Relaxed structures: InRu on amorphous HfO2

The learned potential PET-MAD made the oxide and the electrode by melting and quenching. DFT then relaxed the atoms toward forces of 0.1 eV/Å.

A periodic stack of oxide and electrode (Hf42In31O84Ru30), relaxed in r2SCAN:
187
Lattice="10.5 0 0 0 10.5 0 0 0 27.0492" pbc="T T T"
O 7.582 0.723 0.067
O 10.29 10.465 0.198
Hf 3.406 1.662 0.251
O 9.137 3.199 0.515
Hf 6.481 6.786 0.503
Hf 7.172 2.646 0.644
O 2.184 5.569 0.601
Hf 5.981 10.124 0.595
O 4.67 6.001 0.929
O 4.803 8.423 0.898
O 1.885 8.241 0.961
O 7.451 8.595 1.063
O 5.311 1.582 1.324
O 10.235 5.298 1.279
O 9.987 8.06 1.395
O 2.72 0.295 1.621
Hf 0.568 3.43 1.622
Hf 0.691 9.806 1.825
O 2.608 2.899 1.934
O 7.754 6.097 1.946
Hf 4.174 4.344 2.011
Hf 0.979 6.661 2.115
O 6.141 3.85 2.168
O 0.418 1.514 2.387
O 7.756 2.017 2.571
O 5.974 10.129 2.656
Hf 8.388 8.012 2.869
O 9.336 9.956 2.878
O 1.332 4.836 3.215
O 2.839 7.363 3.165
Hf 4.502 8.749 3.178
Hf 2.563 1.351 3.444
Hf 7.722 4.463 3.45
Hf 5.989 1.538 3.498
O 6.102 7.646 3.453
O 4.224 2.645 3.723
O 9.553 3.488 3.731
O 10.056 7.066 3.719
Hf 9.312 1.279 3.753
O 4.202 5.208 3.769
O 1.518 9.959 3.79
O 4.176 0.164 4.269
O 6.518 3.466 4.691
O 7.775 5.977 4.705
O 7.472 0.834 4.823
O 1.403 2.183 4.79
O 8.096 8.499 4.841
Hf 0.845 4.061 5.016
Hf 3.147 6.542 5.022
O 4.313 8.215 5.21
Hf 4.643 3.852 5.408
O 9.93 0.418 5.485
Hf 6.296 7.348 5.571
O 1.422 7.456 5.627
O 2.642 4.624 5.747
Hf 1.003 9.437 5.671
Hf 9.438 6.881 5.786
O 5.038 5.809 6.057
O 10.178 5.117 6.197
Hf 8.221 9.989 6.206
Hf 4.502 0.037 6.338
O 4.701 1.987 6.276
O 6.202 9.44 6.462
O 9.877 8.708 6.675
O 2.574 10.05 6.677
O 7.716 7.125 7.029
In 0.84 2.07 8.533
In 2.576 9.999 8.987
In 8.637 0.503 9.073
In 7.02 7.801 9.055
In 0.653 4.904 9.239
In 5.123 1.086 9.396
In 4.262 7.358 9.811
In 0.217 7.861 10.002
Ru 0.422 0.203 10.542
In 7.306 2.723 10.73
Ru 9.899 2.902 10.694
In 3.124 3.825 10.801
In 8.596 5.517 10.991
Ru 8.511 8.894 10.958
Ru 2.135 6.245 11.064
Ru 2.372 8.783 11.433
In 2.893 0.844 11.599
In 5.651 4.987 11.839
Ru 8.767 0.649 11.877
In 5.93 9.941 11.9
Ru 5.008 2.335 11.953
Ru 6.973 7.298 12.353
Ru 0.605 1.791 12.615
In 0.487 4.675 12.556
Ru 4.296 7.441 12.662
Ru 9.711 7.396 12.785
Ru 0.56 9.721 13.002
Ru 7.126 1.653 13.411
Ru 1.645 7.383 13.518
Ru 2.728 2.65 13.581
Ru 8.195 9.274 13.587
In 3.158 5.196 13.808
Ru 3.201 9.441 13.759
Ru 4.583 0.883 14.07
In 8.055 4.073 14.244
Ru 5.803 8.682 14.349
Ru 5.302 3.511 14.488
Ru 5.738 5.919 14.468
In 9.424 0.9 14.728
Ru 7.873 7.069 14.736
Ru 10.024 5.768 14.847
Ru 10.088 8.416 15.143
Ru 1.604 0.924 15.156
In 0.579 3.422 15.311
Ru 3.778 7.421 15.26
Ru 1.768 9.11 15.877
In 6.585 1.205 15.99
In 3.51 2.606 16.305
In 1.524 6.455 16.338
Ru 7.927 9.244 16.339
Ru 6.106 7.225 16.694
In 4.675 9.572 16.664
In 6.417 4.489 16.94
In 8.887 6.626 17.37
In 10.088 10.457 17.446
Ru 1.137 2.362 17.78
In 2.504 0.108 18.004
In 9.162 3.446 18.075
In 4.059 6.408 18.069
In 1.823 4.698 18.698
In 6.915 8.71 18.82
O 3.266 0.62 20.214
O 8.178 4.236 20.168
O 0.596 5.829 20.207
Hf 1.812 2.01 20.334
O 8.14 7.778 20.541
Hf 9.05 5.981 20.633
O 6.183 9.8 20.776
O 2.485 3.784 21.083
O 0.21 1.605 21.311
O 5.379 2.517 21.463
Hf 4.706 0.441 21.58
Hf 7.085 3.703 21.801
Hf 1.666 5.652 21.947
Hf 7.582 8.975 22.079
O 9.677 9.514 22.079
O 7.563 5.622 22.195
O 3.691 5.709 22.454
O 10.122 5.774 22.473
O 3.748 9.327 22.648
O 8.618 2.897 22.684
Hf 3.873 3.483 22.656
Hf 9.701 0.935 22.831
O 3.215 1.547 22.791
O 7.702 0.38 22.893
O 1.788 7.46 22.927
O 5.986 7.782 23.034
O 5.773 4.193 23.414
O 1.54 4.383 23.547
Hf 3.938 7.468 23.524
O 5.371 0.53 23.646
O 8.584 7.913 23.621
Hf 0.157 8.485 23.582
Hf 9.922 4.197 23.76
O 0.9 10.368 23.909
Hf 7.269 6.524 24.064
O 10.446 2.325 24.29
Hf 3.561 0.016 24.366
O 3.659 3.455 24.664
O 8.276 4.827 24.731
Hf 6.968 0.611 24.885
O 9.066 0.16 25.001
O 3.071 6.177 25.229
O 3.585 8.611 25.221
Hf 5.478 4.183 25.426
O 5.708 6.294 25.414
O 10.441 8.248 25.501
O 6.611 2.526 25.616
O 0.138 4.901 25.593
Hf 0.429 1.011 25.665
Hf 2.151 4.488 25.681
O 6.867 9.282 25.727
O 2.369 0.693 25.852
O 4.782 0.488 26.155
O 8.156 6.963 26.244
Hf 8.893 9.016 26.489
Hf 8.99 5.144 26.74
O 1.342 2.746 26.815
O 4.114 3.617 26.982
O 6.935 4.66 26.961
Hf 3.297 7.313 26.955

A periodic stack of oxide and electrode (Hf42In31O84Ru30), relaxed in r2SCAN:
187
Lattice="10.5 0 0 0 10.5 0 0 0 26.7768" pbc="T T T"
O 4.79 3.339 0.047
Hf 0.512 0.258 0.336
O 0.006 8.818 0.33
Hf 4.139 5.34 0.547
O 8.746 0.258 0.643
O 2.374 7.192 0.591
O 6.326 5.208 0.695
O 8.655 7.073 0.724
O 6.726 8.883 0.67
Hf 7.285 3.47 0.818
Hf 3.231 2.442 1.126
O 4.87 0.902 1.224
Hf 0.331 7.019 1.213
O 1.288 3.121 1.604
Hf 6.773 7.041 1.598
O 4.725 6.976 1.662
O 1.947 9.866 1.709
O 9.11 3.112 1.857
Hf 3.537 8.661 1.881
O 3.653 4.272 2.165
O 0.124 0.749 2.332
O 6.869 2.358 2.504
O 10.379 5.562 2.539
Hf 8.643 1.067 2.588
O 10.172 8.077 2.977
O 3.495 1.911 3.074
Hf 5.375 1.074 3.237
O 7.12 10.424 3.189
Hf 0.112 3.636 3.324
O 6.991 5.296 3.312
O 6.729 7.842 3.357
O 4.363 9.678 3.422
O 2.334 7.931 3.453
Hf 0.758 9.691 3.481
Hf 3.358 3.708 4.155
O 1.717 4.891 4.173
O 9.06 2.236 4.298
Hf 9.594 6.574 4.339
O 9.405 10.238 4.435
O 1.431 2.504 4.474
O 5.411 2.846 4.523
Hf 7.46 3.694 4.565
O 9.332 4.619 4.697
O 4.181 5.631 4.719
Hf 6.096 6.39 4.848
Hf 2.354 6.656 4.94
Hf 7.29 9.22 4.864
O 2.011 10.256 4.972
O 5.664 0.335 5.258
O 8.097 7.385 5.326
Hf 3.974 9.472 5.477
O 0.504 6.984 5.558
O 5.614 8.252 5.656
O 6.745 4.92 5.934
Hf 8.998 1.124 6.09
Hf 1.975 1.482 6.058
O 3.463 2.966 6.139
O 7.31 2.299 6.25
Hf 5.248 1.972 6.441
O 3.053 7.898 6.368
O 7.989 10.006 6.628
O 3.726 0.512 6.778
O 0.27 1.247 6.923
In 0.321 4.538 8.121
In 2.555 7.532 8.565
In 8.292 9.504 8.767
In 8.724 2.043 9.204
In 6.782 4.694 9.315
In 4.009 5.114 9.287
In 9.889 7.269 9.367
In 4.58 2.188 9.594
In 3.235 9.937 9.733
In 5.73 8.337 9.886
Ru 9.176 4.763 10.45
Ru 1.545 5.791 10.363
In 0.299 10.355 10.538
In 0.618 3.033 10.918
In 6.948 0.271 11.172
Ru 7.499 2.871 11.53
Ru 3.159 3.789 11.55
Ru 2.535 1.216 11.553
In 7.283 6.565 11.745
Ru 1.454 8.093 11.676
Ru 5.535 4.358 12
Ru 10.03 6.575 11.999
In 3.924 6.732 11.978
Ru 4.574 9.802 12.125
Ru 4.978 1.841 12.272
In 8.636 8.997 12.756
In 9.16 1.456 13.258
In 8.985 4.429 13.286
Ru 0.894 10.298 13.262
In 1.588 5.343 13.391
Ru 1.292 2.503 13.535
Ru 5.669 8.207 13.835
Ru 2.885 8.59 13.767
Ru 3.094 0.667 13.945
Ru 0.386 7.929 13.994
Ru 6.653 3.076 14.059
Ru 6.096 5.544 14.118
In 3.859 3.367 14.254
Ru 8.212 6.957 14.536
In 5.695 0.58 14.604
Ru 3.946 6.591 14.882
Ru 9.682 9.8 15.25
Ru 0.822 1.093 15.541
Ru 10.278 3.329 15.467
Ru 7.341 9.34 15.594
Ru 10.319 5.83 15.661
Ru 7.829 4.735 15.838
Ru 4.384 8.988 15.932
In 8.18 1.666 16.151
Ru 6.232 7.006 16.192
Ru 5.02 4.56 16.329
In 2.182 4.411 16.449
In 1.594 8.661 16.362
In 3.167 0.755 16.808
In 8.988 7.763 17.184
In 3.676 6.809 17.6
Ru 0.851 6.418 17.828
In 9.539 4.408 18.048
In 6.094 9.36 18.045
In 6.711 5.237 18.334
In 4.324 2.922 18.383
O 3.327 4.458 19.955
O 1.034 6.805 20.021
O 1.185 10.247 20.057
O 3.879 1.616 20.197
Hf 1.445 4.841 20.216
O 8.749 8.123 20.428
O 0.945 2.848 20.68
Hf 0.359 8.534 20.753
O 4.306 7.243 20.864
O 7.38 0.889 21.041
Hf 2.066 1.176 21.019
Hf 4.795 5.294 21.06
O 5.816 3.368 21.239
Hf 5.49 1.285 21.523
O 9.094 4.343 21.543
Hf 7.771 9.485 21.588
O 5.63 9.704 21.645
Hf 8.59 6.434 21.81
O 6.607 5.629 21.972
Hf 3.909 8.743 22.064
O 1.844 8.761 22.177
O 1.481 4.819 22.284
O 9.682 9.692 22.343
O 10.285 7.211 22.39
O 3.518 0.444 22.464
Hf 0.103 3.289 22.65
Hf 7.334 3.704 22.63
O 7.317 7.845 22.748
O 1.212 1.549 22.932
O 4.106 5.432 22.902
O 6.268 1.959 23.321
O 8.874 2.486 23.512
O 8.43 5.446 23.652
O 4.495 8.109 23.835
Hf 0.307 8.673 23.798
Hf 5.928 6.513 23.864
O 3.404 2.995 24.157
Hf 2.478 5.007 24.169
O 6.221 4.405 24.278
Hf 2.647 1.025 24.351
O 1.714 6.902 24.423
O 0.716 3.887 24.502
O 2.017 9.579 24.799
Hf 5.244 2.763 24.894
O 9.464 7.704 24.924
O 4.557 0.783 25.059
Hf 8.607 1.321 25.146
O 9.929 10.235 25.095
O 7.327 10.151 25.153
O 4.182 6.115 25.388
Hf 3.098 7.913 25.45
Hf 8.666 5.922 25.545
O 6.94 7.006 25.489
O 10.19 1.949 26.2
O 6.877 1.971 26.2
O 8.652 4.006 26.215
Hf 8.532 8.916 26.321
O 2.198 1.374 26.408
O 2.452 4.389 26.376
O 0.048 5.732 26.488
Hf 5.72 10.398 26.476
Hf 0.453 3.767 26.598
O 4.163 9.108 26.72

A periodic stack of oxide and electrode (Hf42In31O84Ru30), relaxed in r2SCAN:
187
Lattice="10.5 0 0 0 10.5 0 0 0 27.2412" pbc="T T T"
Hf 3.037 9.57 0.115
Hf 8.098 9.684 0.117
Hf 5.266 7.108 0.33
O 9.614 8.263 0.462
O 4.378 3.34 0.683
O 1.238 5.501 0.724
O 1.659 0.424 0.798
O 6.708 5.836 1.049
O 6.582 8.655 1.041
O 6.798 0.812 1.079
O 4.221 0.519 1.247
O 3.755 5.877 1.181
O 1.607 8.184 1.171
O 9.998 2.445 1.474
O 9.167 5.109 1.475
O 4.098 8.385 1.537
O 2.035 2.87 1.942
O 8.954 10.181 1.968
Hf 0.419 4.197 2.131
Hf 8.275 1.664 2.499
Hf 3.899 4.02 2.496
Hf 5.686 9.937 2.48
Hf 2.716 7.094 2.603
Hf 10.156 8.638 2.58
O 7.531 3.481 2.733
Hf 2.554 1.006 2.813
Hf 7.489 5.43 2.931
O 2.219 5.088 3.173
O 8.72 7.219 3.2
O 1.136 10.027 3.234
O 5.33 5.168 3.351
O 6.764 0.802 3.581
O 0.952 7.217 3.607
O 3.961 10.198 3.631
O 3.884 2.552 3.794
O 10.185 4.372 3.998
O 3.875 7.36 4.194
O 6.257 8.935 4.178
O 9.232 1.483 4.257
O 1.806 1.498 4.676
O 9.554 9.25 4.654
O 7.166 5.978 4.941
Hf 1.042 5.554 5.026
Hf 5.018 5.804 5.323
Hf 8.572 7.445 5.264
Hf 0.857 10.288 5.26
Hf 7.446 10.457 5.307
Hf 4.419 9.09 5.364
Hf 2.997 3.04 5.635
O 3.028 5.163 5.629
Hf 9.725 2.651 5.799
O 1.016 3.666 6.029
O 5.178 3.824 6.009
O 10.164 6.572 6.006
O 2.454 9.385 5.956
O 5.587 0.19 6.112
O 7.687 1.694 6.389
O 5.138 7.475 6.456
O 7.736 8.76 6.529
O 0.005 1.039 6.66
O 3.664 1.949 7.06
Hf 5.696 2.19 7.06
In 8.505 4.163 8.193
In 6.483 7.883 8.282
In 0.965 5.473 8.622
In 3.278 9.309 8.564
In 7.737 0.868 8.92
In 0.575 1.442 8.877
In 3.683 2.109 9.655
Ru 6.294 3.148 9.7
Ru 5.341 10.442 9.81
Ru 6.786 5.479 9.943
In 9.832 7.754 9.994
Ru 2.255 7.23 10.202
Ru 1.403 3.513 10.317
In 3.978 4.961 10.255
Ru 1.196 9.66 10.257
Ru 4.847 7.602 10.396
Ru 9.041 2.63 10.547
Ru 7.6 9.149 10.509
Ru 9.481 5.218 10.629
Ru 9.559 0.11 10.896
Ru 3.264 9.433 11.443
Ru 6.848 1.266 11.547
Ru 1.457 5.695 11.805
Ru 7.56 6.87 11.874
In 1.576 1.281 11.991
Ru 5.806 9.419 12.131
Ru 4.414 1.152 12.247
Ru 7.88 4.183 12.311
Ru 5.481 3.573 12.354
Ru 10.461 3.748 12.405
Ru 2.936 3.605 12.665
In 4.955 6.436 12.819
In 1.161 8.224 12.786
In 8.803 9.016 13.085
Ru 9.703 6.1 13.159
In 8.911 1.555 13.297
Ru 6.178 0.578 14.034
In 3.6 9.652 14.156
In 2.269 5.909 14.421
Ru 6.348 8.507 14.376
Ru 4.215 2.143 14.517
Ru 9.198 3.94 14.68
In 1.21 2.798 14.757
In 7.314 5.965 14.765
Ru 4.573 4.63 14.925
In 6.744 3.039 15.004
Ru 4.497 7.327 15.483
In 0.328 10.129 15.467
Ru 8.808 8.19 15.641
Ru 2.656 0.954 16.076
In 10.251 5.861 16.068
In 7.951 0.212 16.273
In 5.149 0.145 16.86
In 9.192 2.797 17.048
In 2.749 8.896 16.998
In 3.592 3.282 17.076
In 6.663 8.093 17.289
In 5.303 5.572 17.638
In 2.401 6.063 17.676
In 10.433 8.11 17.793
In 1.08 1.865 18.031
O 1.602 0.931 19.925
O 10.489 8.129 20.144
O 3.273 3.568 20.744
Hf 1.053 9.693 20.835
O 4.739 0.8 20.932
O 8.586 5.95 20.987
O 6.774 9.033 21.015
O 2.981 9.231 20.962
Hf 2.981 1.705 21.18
Hf 3.506 5.489 21.243
O 4.908 7.127 21.172
O 9.918 3.244 21.257
O 6.366 3.791 21.299
O 9.812 0.138 21.388
O 1.67 6.039 21.529
Hf 6.904 7.079 21.619
Hf 10.386 6.883 21.746
Hf 4.762 9.257 21.731
O 7.775 1.66 21.786
Hf 8.229 4.118 21.903
Hf 5.864 2.088 22.216
Hf 8.072 10.148 22.223
O 1.604 0.664 22.546
Hf 10.203 1.854 22.576
O 8.616 8.052 22.674
O 0.819 8.531 22.715
O 3.875 2.068 23.034
O 4.226 5.18 23.03
O 6.117 0.063 23.061
O 7.145 5.61 23.134
O 9.855 5.836 23.484
O 6.153 7.938 23.464
O 1.156 3.078 23.645
O 3.81 9.381 23.623
O 9.021 3.265 23.692
O 8.93 0.637 23.857
O 6.416 2.946 24.033
Hf 1.865 9.557 24.043
Hf 5.459 4.778 24.471
Hf 8.157 6.931 24.456
Hf 2.744 2.114 24.682
Hf 0.161 4.455 24.758
Hf 5.722 9.434 24.78
O 1.29 0.684 25.203
Hf 8.064 2.027 25.172
O 4.051 3.514 25.369
O 1.61 5.71 25.487
O 6.974 5.736 25.614
O 7.586 8.586 25.573
O 6.605 0.557 25.759
O 1.747 8.57 25.836
O 3.866 0.755 25.921
O 4.491 5.926 25.998
O 9.461 6.128 25.982
O 9.491 3.413 26.124
O 1.645 3.135 26.263
O 4.627 8.651 26.292
O 9.18 0.793 26.556
O 6.957 3.087 26.697
Hf 3.012 4.748 26.732
Hf 0.627 7.118 26.872
Hf 0.442 1.649 27.064
Hf 5.337 1.704 27.107
Hf 8.078 4.787 27.071
